Relaxed structures: Fm-3m LaSb(100) on Pm-3m CuAu3(100)

4 cells of LaSb(100) on 5 of CuAu3(100), with [01-1] along [012]; the film is strained by −3.3% and −3.3% in the plane and +0.6% along its normal. The learned potential PET-MAD placed the film on the substrate, for up to three pairs of terminations. DFT then relaxed up to 6 Å on each side of the interface, with the rest of the substrate held and the rest of the film rigid, and the same atoms of each slab alone.

The interface (45 Au, 15 Cu, 16 La and 16 Sb atoms), relaxed in r2SCAN+rVV10:
92
Lattice="3.9988 7.9975 0 -7.9975 3.9988 0 0 0 35.84" pbc="T T F"
Au 0.001 1.996 6.786
Au -5.997 3.995 6.785
Au -1.999 3.995 6.785
Au -3.998 5.995 6.786
Au 0.001 5.995 6.786
Au -5.997 7.994 6.785
Au -1.999 7.994 6.785
Au 2 7.994 6.785
Au -3.998 9.994 6.786
Au 0.001 9.994 6.786
Cu 0 0.001 8.725
Cu -3.999 4 8.725
Cu 0 4 8.725
Cu -3.999 7.999 8.725
Cu 0 7.999 8.725
Au -2 1.998 8.766
Au -5.998 5.996 8.766
Au -2 5.996 8.766
Au 1.999 5.996 8.766
Au -2 9.995 8.766
Au -3.998 1.999 10.755
Au 0.001 1.999 10.755
Au -5.998 3.998 10.755
Au -1.999 3.998 10.755
Au 2 3.998 10.755
Au -3.998 5.998 10.755
Au 0.001 5.998 10.755
Au -1.999 7.996 10.755
Au 2 7.997 10.755
Au -3.998 9.997 10.755
Cu -0.012 0.006 12.776
Au -1.984 2.047 12.768
Cu -4.006 3.984 12.775
Cu 0.008 4.009 12.775
Au -2.013 5.946 12.768
Au -5.998 5.996 12.751
Au 2.049 5.983 12.768
Cu -3.986 7.988 12.774
Cu 0 7.996 12.765
Au -2.048 10.01 12.768
Au -4.01 2.06 14.715
Au 0.01 5.931 14.716
Au -2.063 7.984 14.714
Au 2.063 8.006 14.716
Au -0.029 2.087 14.763
Au -6.089 3.968 14.762
Au -3.969 5.904 14.76
Au -5.907 8.024 14.759
Au -2 3.995 15.04
Au -3.999 9.994 15.036
Cu 0 7.993 16.323
Au -5.997 5.997 16.648
Cu -0.039 0.177 16.791
Cu -4.183 3.954 16.79
Cu 0.181 4.035 16.79
Cu -3.96 7.814 16.79
Au -2.248 1.938 16.96
Au -1.753 6.052 16.96
Au 1.944 6.239 16.959
Au -1.946 9.744 16.96
Sb -0.974 0.979 19.221
Sb -4.989 3.021 19.221
Sb 0.985 4.959 19.22
Sb -3.035 7.002 19.221
La -0.004 7.989 19.248
La -2.002 3.991 19.367
La -4.002 9.989 19.369
La -6.003 5.988 19.48
Sb -0.005 7.987 22.533
La -1.015 0.987 22.577
La -5.001 2.978 22.578
Sb -2.004 3.988 22.582
La 0.993 4.998 22.579
Sb -6.003 5.987 22.641
La -2.994 6.989 22.578
Sb -4.004 9.986 22.583
Sb -1.006 0.99 25.853
Sb -5.005 2.989 25.853
La -2.003 3.986 25.863
Sb 0.993 4.988 25.853
La -6.001 5.986 25.863
Sb -3.006 6.988 25.853
La -0.003 7.985 25.863
La -4.002 9.984 25.863
La -1.003 0.993 29.036
La -5.002 2.993 29.036
La 0.997 4.992 29.036
La -3.002 6.992 29.036
Sb -2.005 3.993 29.184
Sb -6.004 5.993 29.184
Sb -0.006 7.992 29.184
Sb -4.004 9.992 29.184

The strained slab of Fm-3m LaSb(100) alone (16 La and 16 Sb atoms), relaxed in r2SCAN+rVV10:
32
Lattice="3.9988 7.9975 0 -7.9975 3.9988 0 0 0 23.04" pbc="T T F"
Sb -1.008 0.988 6.557
Sb -5.007 2.987 6.557
Sb 0.991 4.986 6.557
Sb -3.008 6.986 6.557
La -2.008 3.987 6.657
La -6.007 5.986 6.657
La -0.009 7.985 6.657
La -4.008 9.985 6.657
La -1.008 0.982 9.852
La -5.007 2.981 9.852
Sb -2.008 3.981 9.884
La 0.991 4.981 9.852
Sb -6.007 5.98 9.884
La -3.008 6.98 9.852
Sb -0.009 7.98 9.884
Sb -4.008 9.979 9.884
Sb -1.007 0.974 13.155
Sb -5.006 2.973 13.155
La -2.004 3.97 13.165
Sb 0.992 4.972 13.155
La -6.002 5.97 13.165
Sb -3.007 6.972 13.155
La -0.004 7.969 13.165
La -4.003 9.968 13.165
La -1.004 0.977 16.338
La -5.003 2.977 16.338
La 0.996 4.976 16.338
La -3.003 6.975 16.338
Sb -2.006 3.977 16.486
Sb -6.005 5.977 16.486
Sb -0.007 7.976 16.486
Sb -4.005 9.976 16.486

The interface (45 Au, 15 Cu, 16 La and 16 Sb atoms), relaxed in r2SCAN+rVV10:
92
Lattice="3.9988 7.9975 0 -7.9975 3.9988 0 0 0 35.84" pbc="T T F"
Au -1.997 1.996 6.67
Au -5.996 5.995 6.67
Au -1.997 5.995 6.67
Au 2.002 5.995 6.67
Au -1.997 9.993 6.67
Cu 0.001 0.002 6.9
Cu -3.998 4 6.9
Cu 0.001 4 6.9
Cu -3.998 7.999 6.9
Cu 0.001 7.999 6.9
Au -4 2 8.728
Au -0.002 2 8.728
Au -5.999 4 8.729
Au -2 4 8.729
Au 1.999 4 8.729
Au -4 5.999 8.728
Au -0.002 5.999 8.728
Au -2 7.998 8.729
Au 1.999 7.998 8.729
Au -4 9.997 8.728
Cu -0.005 0.002 10.729
Au -1.999 2 10.748
Cu -4.003 4.001 10.729
Cu -0.005 4.001 10.729
Au -5.998 5.999 10.748
Au -1.999 5.999 10.748
Au 2 5.999 10.748
Cu -4.003 7.999 10.729
Cu -0.005 7.999 10.729
Au -1.999 9.997 10.748
Au -6.008 4.025 12.713
Au -1.994 3.974 12.715
Au -3.974 6.006 12.714
Au -0.026 9.991 12.712
Au -0.002 2.001 12.832
Au -0.004 5.984 12.768
Au -5.985 7.995 12.768
Au -2.001 7.998 12.831
Au 1.984 8.002 12.769
Au -3.996 10.012 12.769
Cu 0.078 4.074 14.738
Cu 0.068 7.918 14.738
Cu 3.921 7.926 14.739
Cu -4.074 8.077 14.738
Au -2.2 2.054 14.774
Au -2.055 5.806 14.773
Au -5.805 5.943 14.773
Au -1.941 10.194 14.773
Au 1.999 6.001 14.852
Cu -3.998 4.002 15.021
Au -0.003 2.002 16.377
Au -2.003 7.999 16.38
Au 1.951 3.98 16.872
Au -0.022 6.046 16.873
Au 2.044 8.018 16.874
Au -3.981 9.953 16.873
Au -1.97 3.926 16.953
Au -6.033 4.074 16.954
Au -3.927 6.031 16.954
Au -0.077 9.966 16.956
La -0.004 1.998 19.356
Sb -1 4.995 19.395
Sb -5 7 19.395
La -2.003 7.996 19.358
Sb 0.994 8.993 19.396
Sb -3.005 10.998 19.395
La -4.002 3.998 19.525
La 1.996 5.997 19.463
Sb -0.005 1.997 22.66
Sb -4.004 3.997 22.721
La -1.002 4.997 22.69
Sb 1.995 5.996 22.696
La -5.004 6.998 22.689
Sb -2.004 7.995 22.661
La 0.996 8.993 22.69
La -3.006 10.994 22.69
La -0.003 1.996 25.97
La -4.002 3.995 25.97
Sb -1.007 4.997 25.96
La 1.996 5.994 25.97
Sb -5.005 6.997 25.96
La -2.003 7.994 25.97
Sb 0.993 8.996 25.96
Sb -3.006 10.995 25.96
La -1.003 5.001 29.143
La -5.002 7 29.143
La 0.996 9 29.143
La -3.003 10.999 29.143
Sb -0.006 2.003 29.291
Sb -4.005 4.002 29.291
Sb 1.994 6.002 29.291
Sb -2.005 8.001 29.291
